Relaxed structures from a DFT study of an adlayer of tmeda on Ni/Si-terminated NiSi(010) (axes b < a < c)

They can include metastable forms and reference structures, such as a clean host or a free molecule. Learned potentials proposed many of the starting structures, and made any amorphous part.

A slab (C6H16N2Ni60Si60), relaxed in rev-vdW-DF2 with the first 48 atoms held:
144
Lattice="15.2252 0 0 -4.7476 11.3801 0 0 0 27.5" pbc="T T F"
Ni 6.304 1.151 6
Ni 13.917 1.151 6
Ni 0.941 2.584 6
Ni 8.554 2.584 6
Si 3.21 2.788 6
Si 10.822 2.788 6
Si -1.292 3.429 6
Si 6.32 3.429 6
Ni 2.184 4.944 6
Ni 9.797 4.944 6
Ni 4.434 6.378 6
Ni 12.046 6.378 6
Si -0.91 6.582 6
Si 6.702 6.582 6
Si 2.2 7.222 6
Si 9.813 7.222 6
Ni -1.936 8.738 6
Ni 5.677 8.738 6
Ni 0.314 10.171 6
Ni 7.926 10.171 6
Si 2.582 10.375 6
Si 10.195 10.375 6
Si -1.92 11.015 6
Si 5.693 11.015 6
Si 4.785 0.365 7.682
Si 12.397 0.365 7.682
Si 0.283 1.005 7.682
Si 7.895 1.005 7.682
Ni 2.552 1.209 7.682
Ni 10.164 1.209 7.682
Ni 4.801 2.643 7.682
Ni 12.414 2.643 7.682
Si 0.665 4.158 7.682
Si 8.277 4.158 7.682
Si 3.775 4.798 7.682
Si 11.388 4.798 7.682
Ni -1.569 5.003 7.682
Ni 6.044 5.003 7.682
Ni 0.681 6.436 7.682
Ni 8.294 6.436 7.682
Si 4.157 7.952 7.682
Si 11.77 7.952 7.682
Si -0.345 8.592 7.682
Si 7.268 8.592 7.682
Ni 1.924 8.796 7.682
Ni 9.537 8.796 7.682
Ni -3.439 10.229 7.682
Ni 4.174 10.229 7.682
Si 10.689 2.91 9.2
Si -1.164 3.304 9.207
Si -1.042 6.691 9.202
Si 2.335 7.095 9.193
Si 2.453 10.496 9.206
Si 5.814 10.899 9.206
Ni 13.998 1.043 9.413
Ni 6.214 1.205 9.383
Ni 1.004 2.492 9.4
Ni 8.449 2.636 9.363
Si 3.274 2.697 9.437
Si 6.228 3.486 9.439
Ni 2.243 4.84 9.367
Ni 9.704 5.002 9.389
Ni 4.498 6.292 9.38
Ni 11.941 6.425 9.363
Si 6.769 6.492 9.439
Ni 5.729 8.639 9.36
Ni -2.034 8.79 9.419
Ni 7.992 10.088 9.408
Ni 0.205 10.235 9.406
Si 9.716 7.29 9.456
Si 10.284 10.271 9.478
Si -2.025 11.074 9.453
Ni 10.165 1.205 10.64
Ni 12.389 2.673 10.635
Ni -1.562 4.981 10.644
Ni 0.673 6.437 10.624
Ni 1.96 8.768 10.617
Ni 4.153 10.243 10.648
Si 12.297 0.427 10.886
Si 7.934 0.944 10.915
Si 0.586 4.196 10.917
Si 11.419 4.736 10.925
Si 4.093 7.982 10.92
Si -0.273 8.498 10.892
Si 4.85 0.352 11.223
Si 0.261 1.043 11.24
Si 8.34 4.113 11.202
Si 3.743 4.896 11.196
Si 11.812 7.912 11.198
Si 7.22 8.617 11.183
Ni 2.568 1.126 11.312
Ni 4.728 2.656 11.26
Ni 6.052 4.931 11.269
Ni 8.218 6.427 11.276
Ni 9.541 8.726 11.326
Ni -3.511 10.23 11.393
Ni 13.55 1.42 12.502
Ni 1.812 5.244 12.549
Ni 12.355 6.054 12.547
Ni 5.33 9.006 12.543
Ni 0.652 9.822 12.491
Ni 6.539 0.855 12.627
Ni 8.848 2.244 12.564
Si 11.173 2.591 12.623
Ni 0.607 2.787 12.624
Si 2.813 3.104 12.608
Si -1.52 3.762 12.621
Ni 10.015 4.625 12.629
Si -0.539 6.368 12.613
Ni 4.116 6.591 12.639
Si 1.991 7.582 12.621
Ni -1.697 8.401 12.572
Si 2.95 10.199 12.632
Ni 7.541 10.373 12.552
Si 5.426 11.363 12.627
Si 6.614 3.097 12.692
Si 6.347 6.838 12.707
Si 10.109 6.854 12.68
Si -1.563 10.639 12.721
Si 9.761 10.631 12.734
H 1.382 0.725 14.403
H -3.485 9.368 14.539
H 3.583 1.798 14.617
H 5.027 0.74 14.677
H 9.562 8.327 14.802
H 8.116 9.377 14.834
N 9.968 10.414 14.849
N -1.573 11.098 14.763
C 4.016 0.9 15.081
C 1.768 0.016 15.159
H 14.671 1.143 15.202
H -1.516 9.005 15.219
C 9.134 9.244 15.233
H 0.048 9.837 15.235
C -3.85 10.143 15.235
H 13.103 0.324 15.28
C 14.165 0.231 15.541
C -1.011 9.937 15.508
H 1.784 0.538 16.132
H 4.063 1.034 16.174
H 9.099 9.164 16.333
H -3.84 9.721 16.257
H 14.276 0.106 16.632
H -1.112 10.115 16.592

A slab (C6H16N2Ni60Si60), relaxed in rev-vdW-DF2 with the first 48 atoms held:
144
Lattice="15.2252 0 0 -4.7476 11.3801 0 0 0 27.5" pbc="T T F"
Ni 6.304 1.151 6
Ni 13.917 1.151 6
Ni 0.941 2.584 6
Ni 8.554 2.584 6
Si 3.21 2.788 6
Si 10.822 2.788 6
Si -1.292 3.429 6
Si 6.32 3.429 6
Ni 2.184 4.944 6
Ni 9.797 4.944 6
Ni 4.434 6.378 6
Ni 12.046 6.378 6
Si -0.91 6.582 6
Si 6.702 6.582 6
Si 2.2 7.222 6
Si 9.813 7.222 6
Ni -1.936 8.738 6
Ni 5.677 8.738 6
Ni 0.314 10.171 6
Ni 7.926 10.171 6
Si 2.582 10.375 6
Si 10.195 10.375 6
Si -1.92 11.015 6
Si 5.693 11.015 6
Si 4.785 0.365 7.682
Si 12.397 0.365 7.682
Si 0.283 1.005 7.682
Si 7.895 1.005 7.682
Ni 2.552 1.209 7.682
Ni 10.164 1.209 7.682
Ni 4.801 2.643 7.682
Ni 12.414 2.643 7.682
Si 0.665 4.158 7.682
Si 8.277 4.158 7.682
Si 3.775 4.798 7.682
Si 11.388 4.798 7.682
Ni -1.569 5.003 7.682
Ni 6.044 5.003 7.682
Ni 0.681 6.436 7.682
Ni 8.294 6.436 7.682
Si 4.157 7.952 7.682
Si 11.77 7.952 7.682
Si -0.345 8.592 7.682
Si 7.268 8.592 7.682
Ni 1.924 8.796 7.682
Ni 9.537 8.796 7.682
Ni -3.439 10.229 7.682
Ni 4.174 10.229 7.682
Si 10.697 2.913 9.2
Si -1.171 3.304 9.213
Si -1.024 6.692 9.21
Si 2.317 7.107 9.208
Si 2.446 10.495 9.196
Si 5.83 10.881 9.2
Ni 13.972 1.036 9.412
Ni 6.209 1.21 9.388
Ni 1 2.506 9.372
Ni 8.451 2.644 9.374
Si 3.27 2.702 9.43
Ni 2.235 4.85 9.363
Ni 9.707 4.996 9.397
Ni 4.499 6.298 9.401
Ni 11.961 6.418 9.359
Si 9.73 7.27 9.429
Ni 5.769 8.631 9.446
Ni -2.018 8.783 9.379
Ni 7.987 10.085 9.393
Ni 0.21 10.216 9.364
Si 10.256 10.284 9.426
Si -2.009 11.067 9.434
Si 6.231 3.502 9.452
Si 6.78 6.496 9.453
Ni 10.168 1.191 10.599
Ni 12.386 2.631 10.638
Ni -1.541 4.983 10.649
Ni 1.924 8.789 10.649
Ni 4.145 10.254 10.629
Ni 0.666 6.452 10.666
Si 7.926 0.94 10.912
Si 0.601 4.191 10.928
Si 11.453 4.725 10.915
Si 4.057 8.001 10.897
Si -0.315 8.527 10.931
Si 12.286 0.346 10.996
Si 4.848 0.313 11.199
Si 0.288 1.125 11.199
Si 8.345 4.144 11.21
Si 3.737 4.836 11.184
Si 11.883 7.91 11.191
Ni 9.586 8.709 11.247
Ni -3.5 10.228 11.245
Ni 2.574 1.132 11.269
Ni 4.723 2.631 11.255
Ni 6.055 4.942 11.316
Ni 8.229 6.46 11.303
Si 7.286 8.764 11.33
Ni 13.593 1.455 12.511
Ni 8.867 2.248 12.533
Ni 1.858 5.207 12.548
Ni 5.305 9.004 12.5
Si 9.772 10.678 12.504
Si 5.372 11.361 12.542
Ni 6.529 0.822 12.625
Si 11.188 2.611 12.614
Si 6.607 3.048 12.627
Si -1.495 3.787 12.637
Ni 10.042 4.646 12.609
Ni 12.375 6.034 12.563
Si -0.539 6.408 12.648
Ni 4.097 6.573 12.577
Si 1.969 7.555 12.625
Ni 0.601 9.839 12.565
Si 2.924 10.155 12.626
Ni 0.636 2.811 12.659
Si 2.869 3.047 12.7
Si 6.333 6.842 12.713
Si 10.169 6.879 12.652
Ni -1.705 8.438 12.65
Si -1.632 10.679 12.699
Ni 7.537 10.502 12.921
H 8.328 8.009 14.35
H 8.527 5.457 14.508
H 7.001 4.54 14.68
N 6.783 6.648 14.748
H 5.889 9.122 14.906
C 7.562 5.416 15.034
N 7.581 10.313 15.113
H 5 5.614 15.195
H 4.838 7.385 15.245
C 7.617 7.824 15.174
H 10.563 0.093 15.311
H 12.085 1.023 15.324
H 9.553 9.509 15.29
C 5.499 6.546 15.495
C 6.829 9.092 15.484
H 9.417 11.269 15.498
C 11.602 0.098 15.666
C 8.933 10.309 15.716
H 7.731 5.333 16.121
H 8.203 7.513 16.055
H 5.701 6.524 16.578
H 6.575 9.13 16.564
H 11.609 0.061 16.773
H 8.868 10.178 16.814

A slab (C6H16N2Ni60Si60), relaxed in rev-vdW-DF2 with the first 48 atoms held:
144
Lattice="15.2252 0 0 -4.7476 11.3801 0 0 0 27.5" pbc="T T F"
Ni 6.304 1.151 6
Ni 13.917 1.151 6
Ni 0.941 2.584 6
Ni 8.554 2.584 6
Si 3.21 2.788 6
Si 10.822 2.788 6
Si -1.292 3.429 6
Si 6.32 3.429 6
Ni 2.184 4.944 6
Ni 9.797 4.944 6
Ni 4.434 6.378 6
Ni 12.046 6.378 6
Si -0.91 6.582 6
Si 6.702 6.582 6
Si 2.2 7.222 6
Si 9.813 7.222 6
Ni -1.936 8.738 6
Ni 5.677 8.738 6
Ni 0.314 10.171 6
Ni 7.926 10.171 6
Si 2.582 10.375 6
Si 10.195 10.375 6
Si -1.92 11.015 6
Si 5.693 11.015 6
Si 4.785 0.365 7.682
Si 12.397 0.365 7.682
Si 0.283 1.005 7.682
Si 7.895 1.005 7.682
Ni 2.552 1.209 7.682
Ni 10.164 1.209 7.682
Ni 4.801 2.643 7.682
Ni 12.414 2.643 7.682
Si 0.665 4.158 7.682
Si 8.277 4.158 7.682
Si 3.775 4.798 7.682
Si 11.388 4.798 7.682
Ni -1.569 5.003 7.682
Ni 6.044 5.003 7.682
Ni 0.681 6.436 7.682
Ni 8.294 6.436 7.682
Si 4.157 7.952 7.682
Si 11.77 7.952 7.682
Si -0.345 8.592 7.682
Si 7.268 8.592 7.682
Ni 1.924 8.796 7.682
Ni 9.537 8.796 7.682
Ni -3.439 10.229 7.682
Ni 4.174 10.229 7.682
Si 3.08 2.907 9.206
Si 6.452 3.318 9.203
Si 6.568 6.688 9.215
Si 9.926 7.109 9.21
Si 10.064 10.493 9.2
Si -1.79 10.892 9.202
Ni 6.364 1.058 9.357
Ni 13.833 1.212 9.39
Ni 8.611 2.504 9.395
Ni 0.846 2.651 9.411
Si 10.883 2.703 9.431
Ni 9.85 4.85 9.371
Ni 2.094 4.991 9.396
Ni 12.101 6.297 9.4
Ni 4.318 6.417 9.405
Si -0.849 6.486 9.433
Si 2.107 7.27 9.429
Ni -1.869 8.634 9.403
Ni 5.589 8.787 9.372
Ni 0.377 10.088 9.378
Ni 7.824 10.219 9.362
Si 2.649 10.294 9.433
Si 5.603 11.07 9.435
Si -1.365 3.506 9.456
Ni 2.577 1.183 10.645
Ni 4.792 2.647 10.618
Ni 9.534 8.792 10.647
Ni -3.457 10.251 10.636
Ni 6.037 4.971 10.653
Ni 8.268 6.454 10.657
Si 4.734 0.397 10.912
Si 0.328 0.924 10.915
Si 8.197 4.2 10.925
Si 11.668 8.003 10.899
Si 7.295 8.532 10.926
Si 3.767 4.68 11.007
Si 12.451 0.318 11.192
Si 7.848 1.059 11.196
Ni 12.353 2.635 11.248
Si 11.373 4.845 11.188
Si 4.267 7.959 11.193
Si -0.373 8.662 11.221
Ni 1.938 8.729 11.249
Ni 10.168 1.134 11.264
Si 0.902 4.184 11.304
Ni -1.534 4.945 11.324
Ni 0.595 6.464 11.273
Ni 4.101 10.242 11.263
Ni 1.255 2.242 12.524
Ni 9.478 5.206 12.528
Ni 4.756 6.086 12.513
Si 2.544 6.806 12.524
Ni -2.296 8.999 12.508
Ni 14.133 0.835 12.612
Ni 5.947 1.427 12.563
Si 3.622 2.47 12.587
Ni 8.266 2.767 12.608
Si -0.973 3.057 12.578
Si 6.15 3.762 12.616
Si 7.07 6.416 12.639
Ni 11.709 6.584 12.583
Si 9.576 7.558 12.62
Ni 8.214 9.844 12.562
Si 10.543 10.175 12.623
Ni 0.008 10.382 12.623
Si -2.14 11.324 12.618
Si 10.486 3.043 12.67
Si -1.281 6.851 12.715
Ni 5.915 8.453 12.657
Si 2.235 10.64 12.695
Si 5.983 10.694 12.703
Ni 2.576 4.533 12.946
H 0.199 4.965 14.002
H 0.702 8.23 14.603
N -0.782 6.696 14.735
C 0.083 5.477 14.971
H -0.932 8.772 15.031
N 2.389 4.615 15.134
H 12.669 5.582 15.098
H 1.922 6.638 15.125
H 0.973 3.023 15.234
H -2.739 7.357 15.223
C -0.187 7.981 15.197
H 4.101 5.856 15.286
H 4.424 4.108 15.396
C -2.079 6.508 15.448
H 2.662 2.552 15.485
C 1.481 5.716 15.531
H -0.48 4.802 15.63
C 1.919 3.331 15.701
C 3.729 4.904 15.692
H 0.065 7.926 16.268
H -1.893 6.448 16.533
H 1.466 5.806 16.638
H 1.789 3.416 16.798
H 3.682 4.962 16.797

A slab (C6H16N2Ni60Si60), relaxed in rev-vdW-DF2 with the first 48 atoms held:
144
Lattice="15.2252 0 0 -4.7476 11.3801 0 0 0 27.5" pbc="T T F"
Ni 6.304 1.151 6
Ni 13.917 1.151 6
Ni 0.941 2.584 6
Ni 8.554 2.584 6
Si 3.21 2.788 6
Si 10.822 2.788 6
Si -1.292 3.429 6
Si 6.32 3.429 6
Ni 2.184 4.944 6
Ni 9.797 4.944 6
Ni 4.434 6.378 6
Ni 12.046 6.378 6
Si -0.91 6.582 6
Si 6.702 6.582 6
Si 2.2 7.222 6
Si 9.813 7.222 6
Ni -1.936 8.738 6
Ni 5.677 8.738 6
Ni 0.314 10.171 6
Ni 7.926 10.171 6
Si 2.582 10.375 6
Si 10.195 10.375 6
Si -1.92 11.015 6
Si 5.693 11.015 6
Si 4.785 0.365 7.682
Si 12.397 0.365 7.682
Si 0.283 1.005 7.682
Si 7.895 1.005 7.682
Ni 2.552 1.209 7.682
Ni 10.164 1.209 7.682
Ni 4.801 2.643 7.682
Ni 12.414 2.643 7.682
Si 0.665 4.158 7.682
Si 8.277 4.158 7.682
Si 3.775 4.798 7.682
Si 11.388 4.798 7.682
Ni -1.569 5.003 7.682
Ni 6.044 5.003 7.682
Ni 0.681 6.436 7.682
Ni 8.294 6.436 7.682
Si 4.157 7.952 7.682
Si 11.77 7.952 7.682
Si -0.345 8.592 7.682
Si 7.268 8.592 7.682
Ni 1.924 8.796 7.682
Ni 9.537 8.796 7.682
Ni -3.439 10.229 7.682
Ni 4.174 10.229 7.682
Si 10.708 2.898 9.209
Si -1.174 3.315 9.209
Si -1.041 6.705 9.2
Si 2.331 7.099 9.209
Si 2.457 10.492 9.204
Si 5.811 10.887 9.216
Ni 13.969 1.057 9.364
Ni 6.214 1.195 9.398
Ni 1.006 2.51 9.397
Ni 8.47 2.619 9.355
Si 6.243 3.466 9.419
Ni 2.276 4.846 9.443
Ni 9.716 4.989 9.38
Ni 4.492 6.296 9.396
Ni 11.945 6.426 9.366
Si 6.763 6.491 9.415
Si 9.729 7.274 9.433
Ni 5.731 8.62 9.425
Ni -2.029 8.796 9.383
Ni 7.987 10.094 9.368
Ni 0.213 10.224 9.364
Si 10.262 10.289 9.436
Si 3.286 2.705 9.451
Si -2.007 11.085 9.452
Ni 10.189 1.189 10.649
Ni -1.57 5 10.643
Ni 0.65 6.476 10.646
Ni 1.92 8.782 10.627
Ni 4.14 10.22 10.645
Ni 12.398 2.659 10.662
Si 12.332 0.398 10.926
Si 7.954 0.934 10.921
Si 0.565 4.224 10.89
Si 11.42 4.735 10.93
Si -0.324 8.549 10.927
Si 4.024 7.935 11.005
Si 4.846 0.329 11.212
Si 0.25 1.034 11.178
Si 8.385 4.104 11.191
Ni 6.098 4.899 11.23
Ni 8.239 6.427 11.228
Si 11.845 7.908 11.204
Si 7.289 8.732 11.205
Ni 2.568 1.145 11.306
Ni 4.746 2.653 11.295
Si 3.8 4.976 11.321
Ni 9.568 8.721 11.267
Ni -3.505 10.222 11.266
Si 6.244 6.881 12.405
Ni 13.593 1.416 12.538
Ni 0.605 2.788 12.55
Ni 1.827 5.211 12.497
Ni 5.352 9.042 12.498
Ni 6.54 0.849 12.611
Ni 8.882 2.238 12.568
Si 11.194 2.619 12.645
Si -1.526 3.767 12.616
Ni 10.024 4.646 12.643
Ni 12.336 6.048 12.564
Si -0.577 6.389 12.632
Si 1.878 7.576 12.59
Ni -1.718 8.439 12.639
Ni 0.619 9.838 12.567
Si 2.945 10.195 12.631
Si 5.487 11.375 12.637
Si 2.856 3.038 12.676
Si 6.666 3.082 12.668
Si 10.101 6.884 12.688
Ni 7.623 10.409 12.669
Si 9.861 10.635 12.705
Si -1.634 10.676 12.704
Ni 4.033 6.704 12.939
H 5.028 4.447 14.497
H 1.737 1.132 14.742
H 4.098 0.968 14.803
H 0.924 2.734 14.838
N 3.053 2.8 14.781
H 2.302 4.741 14.792
H 5.143 2.397 14.952
H 6.467 6.381 15.032
N 4.341 6.33 15.078
C 1.784 2.135 15.187
C 4.183 1.966 15.258
C 4.412 4.862 15.314
H 5.678 7.965 15.279
C 3.054 4.172 15.374
C 5.633 6.898 15.532
H 2.284 6.657 15.55
H 3.341 8.07 15.7
C 3.278 6.988 15.872
H 1.747 2.059 16.287
H 4.958 4.675 16.261
H 4.14 1.873 16.357
H 2.699 4.093 16.416
H 5.744 6.766 16.626
H 3.411 6.786 16.953

A slab (C12H32N4Ni60Si60), relaxed in rev-vdW-DF2 with the first 48 atoms held:
168
Lattice="15.2252 0 0 -4.7476 11.3801 0 0 0 27.5" pbc="T T F"
Ni 6.304 1.151 6
Ni 13.917 1.151 6
Ni 0.941 2.584 6
Ni 8.554 2.584 6
Si 3.21 2.788 6
Si 10.822 2.788 6
Si -1.292 3.429 6
Si 6.32 3.429 6
Ni 2.184 4.944 6
Ni 9.797 4.944 6
Ni 4.434 6.378 6
Ni 12.046 6.378 6
Si -0.91 6.582 6
Si 6.702 6.582 6
Si 2.2 7.222 6
Si 9.813 7.222 6
Ni -1.936 8.738 6
Ni 5.677 8.738 6
Ni 0.314 10.171 6
Ni 7.926 10.171 6
Si 2.582 10.375 6
Si 10.195 10.375 6
Si -1.92 11.015 6
Si 5.693 11.015 6
Si 4.785 0.365 7.682
Si 12.397 0.365 7.682
Si 0.283 1.005 7.682
Si 7.895 1.005 7.682
Ni 2.552 1.209 7.682
Ni 10.164 1.209 7.682
Ni 4.801 2.643 7.682
Ni 12.414 2.643 7.682
Si 0.665 4.158 7.682
Si 8.277 4.158 7.682
Si 3.775 4.798 7.682
Si 11.388 4.798 7.682
Ni -1.569 5.003 7.682
Ni 6.044 5.003 7.682
Ni 0.681 6.436 7.682
Ni 8.294 6.436 7.682
Si 4.157 7.952 7.682
Si 11.77 7.952 7.682
Si -0.345 8.592 7.682
Si 7.268 8.592 7.682
Ni 1.924 8.796 7.682
Ni 9.537 8.796 7.682
Ni -3.439 10.229 7.682
Ni 4.174 10.229 7.682
Si 10.683 2.918 9.189
Si -1.152 3.298 9.196
Si -1.054 6.699 9.186
Si 2.347 7.074 9.179
Si 2.432 10.506 9.18
Si 5.823 10.871 9.188
Ni 14.002 1.041 9.41
Ni 6.199 1.215 9.414
Ni 1.023 2.491 9.403
Ni 8.439 2.648 9.396
Si 6.22 3.492 9.436
Ni 2.269 4.83 9.414
Ni 9.704 5.008 9.375
Ni 4.5 6.274 9.4
Ni 11.937 6.424 9.352
Si 6.767 6.485 9.427
Si 9.713 7.293 9.449
Ni 5.723 8.609 9.387
Ni -2.051 8.796 9.42
Ni 8.001 10.081 9.394
Ni 0.186 10.247 9.407
Si -2.034 11.082 9.448
Si 3.309 2.705 9.468
Si 10.287 10.27 9.469
Ni 10.176 1.193 10.587
Ni 12.395 2.675 10.613
Ni -1.559 4.983 10.626
Ni 0.66 6.442 10.598
Ni 1.939 8.766 10.562
Ni 4.138 10.206 10.593
Si 12.294 0.427 10.867
Si 7.954 0.905 10.886
Si 0.572 4.191 10.905
Si 11.428 4.737 10.903
Si -0.29 8.502 10.875
Si 4.034 7.922 10.985
Si 4.837 0.377 11.238
Si 0.253 1.047 11.242
Si 8.376 4.134 11.222
Si 11.803 7.892 11.196
Si 7.246 8.676 11.18
Ni 2.56 1.132 11.31
Ni 4.747 2.693 11.348
Ni 6.098 4.916 11.278
Si 3.792 5.052 11.318
Ni 8.22 6.448 11.255
Ni 9.547 8.717 11.323
Ni -3.534 10.219 11.386
Ni 13.529 1.426 12.501
Ni 8.892 2.212 12.511
Ni 1.787 5.256 12.517
Si 6.228 6.906 12.525
Ni 5.311 9.063 12.5
Ni 0.649 9.832 12.47
Si 10.143 0.028 12.615
Ni 6.563 0.853 12.61
Si 11.207 2.569 12.617
Ni 0.594 2.789 12.628
Si 2.79 3.124 12.558
Si -1.528 3.768 12.616
Ni 10.07 4.608 12.634
Ni 12.357 6.032 12.553
Si -0.555 6.341 12.596
Si 1.836 7.622 12.563
Ni -1.702 8.38 12.563
Si 2.954 10.188 12.583
Ni 7.502 10.42 12.578
Si 6.689 3.095 12.733
Si 10.117 6.85 12.7
Si -1.596 10.616 12.682
Si 9.729 10.633 12.712
Ni 3.967 6.752 12.946
H 4.795 4.485 14.011
H 7.723 5.645 14.281
H 1.307 0.658 14.384
H -3.58 9.314 14.529
H 4.927 0.649 14.619
H 3.494 1.72 14.589
N 6.677 3.842 14.75
H 8.736 4.252 14.717
H 9.451 8.309 14.764
H 8.025 9.386 14.812
N -1.655 11.03 14.756
N 9.893 10.383 14.859
C 5.302 4.424 14.989
C 7.802 4.786 14.959
C 3.932 0.825 15.056
C -3.057 11.334 15.147
H 14.624 1.109 15.224
H 2.704 4.854 15.237
N 4.013 6.53 15.176
H -1.601 8.939 15.197
C 9.039 9.225 15.216
H -0.037 9.767 15.214
C -3.931 10.088 15.233
H 13.047 0.312 15.284
H 6.077 6.438 15.269
H 4.931 8.429 15.33
H 7.902 2.245 15.386
H 1.92 6.426 15.417
H 3.156 8.443 15.412
H 6.158 1.927 15.505
C -1.095 9.868 15.493
C 14.105 0.201 15.555
C 6.93 2.688 15.648
H 4.75 3.697 15.602
C 5.236 5.818 15.61
C 2.811 5.847 15.694
C 4.055 7.898 15.729
H 7.838 5.121 16.01
H 1.706 0.484 16.117
H 4.002 0.963 16.151
H 8.998 9.123 16.316
H -3.913 9.664 16.255
H 14.206 0.068 16.647
H -1.195 10.039 16.58
H 6.935 3.028 16.698
H 5.271 5.778 16.721
H 2.863 5.755 16.799
H 4.101 7.869 16.838

A slab (C12H32N4Ni60Si60), relaxed in rev-vdW-DF2 with the first 48 atoms held:
168
Lattice="15.2252 0 0 -4.7476 11.3801 0 0 0 27.5" pbc="T T F"
Ni 6.304 1.151 6
Ni 13.917 1.151 6
Ni 0.941 2.584 6
Ni 8.554 2.584 6
Si 3.21 2.788 6
Si 10.822 2.788 6
Si -1.292 3.429 6
Si 6.32 3.429 6
Ni 2.184 4.944 6
Ni 9.797 4.944 6
Ni 4.434 6.378 6
Ni 12.046 6.378 6
Si -0.91 6.582 6
Si 6.702 6.582 6
Si 2.2 7.222 6
Si 9.813 7.222 6
Ni -1.936 8.738 6
Ni 5.677 8.738 6
Ni 0.314 10.171 6
Ni 7.926 10.171 6
Si 2.582 10.375 6
Si 10.195 10.375 6
Si -1.92 11.015 6
Si 5.693 11.015 6
Si 4.785 0.365 7.682
Si 12.397 0.365 7.682
Si 0.283 1.005 7.682
Si 7.895 1.005 7.682
Ni 2.552 1.209 7.682
Ni 10.164 1.209 7.682
Ni 4.801 2.643 7.682
Ni 12.414 2.643 7.682
Si 0.665 4.158 7.682
Si 8.277 4.158 7.682
Si 3.775 4.798 7.682
Si 11.388 4.798 7.682
Ni -1.569 5.003 7.682
Ni 6.044 5.003 7.682
Ni 0.681 6.436 7.682
Ni 8.294 6.436 7.682
Si 4.157 7.952 7.682
Si 11.77 7.952 7.682
Si -0.345 8.592 7.682
Si 7.268 8.592 7.682
Ni 1.924 8.796 7.682
Ni 9.537 8.796 7.682
Ni -3.439 10.229 7.682
Ni 4.174 10.229 7.682
Si 10.674 2.923 9.19
Si -1.158 3.304 9.196
Si -1.067 6.691 9.192
Si 2.339 7.083 9.179
Si 2.448 10.503 9.19
Si 5.83 10.88 9.191
Ni 14 1.043 9.406
Ni 6.214 1.216 9.383
Ni 1.005 2.491 9.392
Si 3.273 2.696 9.43
Ni 8.444 2.653 9.403
Si 6.233 3.502 9.443
Ni 2.237 4.833 9.359
Ni 9.69 5.005 9.396
Ni 4.506 6.284 9.391
Ni 11.914 6.42 9.39
Ni 5.753 8.621 9.399
Ni -2.044 8.798 9.409
Ni 8.007 10.081 9.405
Ni 0.199 10.239 9.395
Si -2.025 11.081 9.45
Si 6.785 6.474 9.453
Si 9.703 7.291 9.462
Si 10.293 10.279 9.47
Ni 10.176 1.191 10.611
Ni 12.383 2.67 10.592
Ni -1.589 4.969 10.628
Ni 0.658 6.436 10.589
Ni 1.948 8.774 10.576
Ni 4.163 10.241 10.627
Si 12.306 0.421 10.878
Si 7.942 0.912 10.893
Si 0.571 4.195 10.904
Si 4.064 7.997 10.882
Si -0.282 8.496 10.873
Si 11.36 4.705 10.997
Si 4.859 0.344 11.214
Si 0.268 1.085 11.236
Si 3.737 4.869 11.186
Si 11.839 7.947 11.19
Si 7.242 8.63 11.217
Ni 2.576 1.13 11.312
Ni 4.715 2.651 11.256
Si 8.492 4.163 11.299
Ni 6.059 4.93 11.295
Ni 8.21 6.444 11.334
Ni 9.554 8.745 11.325
Ni -3.506 10.255 11.388
Ni 13.529 1.457 12.495
Ni 8.874 2.203 12.528
Si 6.645 3.026 12.538
Ni 1.799 5.254 12.521
Ni 12.376 6.082 12.512
Ni 5.328 8.976 12.521
Ni 0.67 9.797 12.48
Ni 6.562 0.803 12.624
Si 11.211 2.516 12.571
Ni 0.601 2.816 12.639
Si 2.812 3.105 12.644
Si -1.519 3.79 12.617
Si -0.524 6.37 12.594
Ni 4.055 6.613 12.584
Si 10.15 6.861 12.627
Si 1.928 7.595 12.59
Ni -1.674 8.405 12.588
Si 2.973 10.155 12.633
Ni 7.555 10.39 12.577
Si 5.422 11.337 12.607
Si 6.307 6.795 12.723
Si -1.536 10.641 12.708
Si 9.778 10.695 12.704
Ni 10.128 4.573 12.908
H 7.441 4.454 14.35
H 1.533 0.833 14.417
H 4.993 4.602 14.463
H 3.787 1.8 14.563
H -3.443 9.491 14.555
H 5.176 0.673 14.662
H 4.255 6.212 14.761
H 9.559 8.56 14.82
N -1.471 11.129 14.769
N 6.373 6.148 14.926
H 8.985 6.563 14.895
H 8.167 9.682 14.896
N 10.058 10.605 14.877
C 4.172 0.895 15.056
N 9.859 4.693 15.144
C 5.048 5.509 15.081
C 1.892 0.111 15.174
H 13.258 0.602 15.245
H -0.362 1.339 15.183
C 7.405 5.125 15.228
H -1.497 9.042 15.242
H 0.1 9.804 15.225
H 8.716 2.897 15.262
H 11.347 6.192 15.294
C 9.184 9.487 15.279
C -3.775 10.278 15.255
H 11.952 4.525 15.379
C 14.309 0.459 15.532
H 10.454 2.714 15.53
C 8.799 5.663 15.505
H 5.66 8.044 15.476
C -0.949 9.954 15.515
C 9.593 3.364 15.732
C 11.136 5.19 15.694
H 7.403 7.809 15.735
C 6.425 7.328 15.808
H 1.935 0.635 16.146
H 4.222 1.056 16.148
H 7.053 4.52 16.086
H 4.88 5.248 16.143
H -3.772 9.857 16.279
H 9.168 9.398 16.382
H 14.393 0.356 16.629
H 8.903 5.941 16.576
H -1.025 10.145 16.6
H 9.443 3.442 16.829
H 11.089 5.23 16.802
H 6.237 7.038 16.859
